Relaxed structures: Pm-3m LaMg(110) on I-42d ZnGeAs2(110)

2 cells of LaMg(110) on 1 of ZnGeAs2(110), with [1-1-1] along [1-11]; the film is strained by +0.9% and −0.4% in the plane and −0.3% along its normal. The learned potential PET-MAD placed the film on the substrate, for up to three pairs of terminations. DFT then relaxed up to 6 Å on each side of the interface, with the rest of the substrate held and the rest of the film rigid, and the same atoms of each slab alone.

The interface (24 As, 12 Ge, 10 La, 10 Mg and 12 Zn atoms), relaxed in r2SCAN+rVV10:
68
Lattice="6.8673 0 0 -2.2105 6.5018 0 0 0 50.4" pbc="T T F"
As 1.345 3.976 7.459
As 5.852 0.654 7.693
Zn -0.749 3.065 8.232
Ge 1.511 6.154 8.255
Zn 2.263 3.311 9.681
As 2.325 0.848 9.806
As 4.605 4.05 9.831
Ge -2.172 6.493 9.79
As 5.754 0.795 11.814
Ge 5.752 3.236 11.818
As 1.192 4.051 11.793
Zn 1.238 6.501 11.828
Zn 0 0 13.812
As 2.3 0.815 13.814
Ge 2.328 3.251 13.812
As 4.626 4.062 13.809
Ge 3.434 0 15.811
As 5.731 0.811 15.814
Zn -1.105 3.251 15.811
As 1.195 4.066 15.809
Ge 0 0 17.811
As 2.297 0.811 17.808
Zn 2.328 3.251 17.811
As 4.629 4.066 17.813
Zn 3.434 0 19.81
As 5.734 0.815 19.807
Ge -1.105 3.251 19.81
As 1.192 4.062 19.812
Zn 0 0 21.809
As 2.3 0.815 21.812
Ge 2.328 3.251 21.809
As 4.626 4.062 21.807
Ge 3.434 0 23.809
As 5.731 0.811 23.811
Zn -1.105 3.251 23.809
As 1.195 4.066 23.806
As 2.294 0.817 25.79
Zn 2.343 3.246 25.787
As 4.635 4.059 25.794
Ge 4.656 6.496 25.827
Ge -1.06 3.237 27.759
As 1.224 4.063 27.791
Zn 1.218 6.495 27.76
As 5.745 0.792 27.869
As 2.434 0.844 29.829
As 4.634 4.039 29.75
Zn 0.009 0.097 29.946
Ge 2.127 3.353 29.977
La 0.019 4.947 31.7
La 4.576 1.708 31.756
Mg 1.108 1.64 32.118
Mg 3.468 4.997 32.131
Mg 3.273 0.093 34.593
Mg 5.656 3.424 34.609
La 6.713 0.142 34.837
La 2.223 3.361 34.838
Mg 1.053 1.739 37.53
La 4.487 1.739 37.53
La -0.052 4.99 37.53
Mg 3.381 4.99 37.53
Mg 3.33 0.111 40.334
La 6.761 0.109 40.303
La 2.222 3.36 40.303
Mg 5.658 3.361 40.334
Mg 1.067 1.731 42.997
La 4.497 1.729 43.009
La -0.042 4.98 43.009
Mg 3.395 4.982 42.997

The strained slab of Pm-3m LaMg(110) alone (10 La and 10 Mg atoms), relaxed in r2SCAN+rVV10:
20
Lattice="6.8673 0 0 -2.2105 6.5018 0 0 0 24" pbc="T T F"
Mg 1.11 1.645 6.491
La 4.543 1.707 6.527
La 0.06 4.915 6.513
Mg 3.494 4.976 6.492
Mg 3.365 0.07 9.205
La 2.281 3.325 9.234
Mg 5.712 3.348 9.206
La 6.797 0.091 9.253
Mg 1.088 1.721 12
La 4.522 1.721 12
La -0.017 4.972 12
Mg 3.417 4.972 12
Mg 3.365 0.092 14.804
La 6.796 0.091 14.774
La 2.257 3.341 14.774
Mg 5.694 3.343 14.804
Mg 1.102 1.713 17.468
La 4.532 1.71 17.48
La -0.007 4.961 17.48
Mg 3.431 4.964 17.468
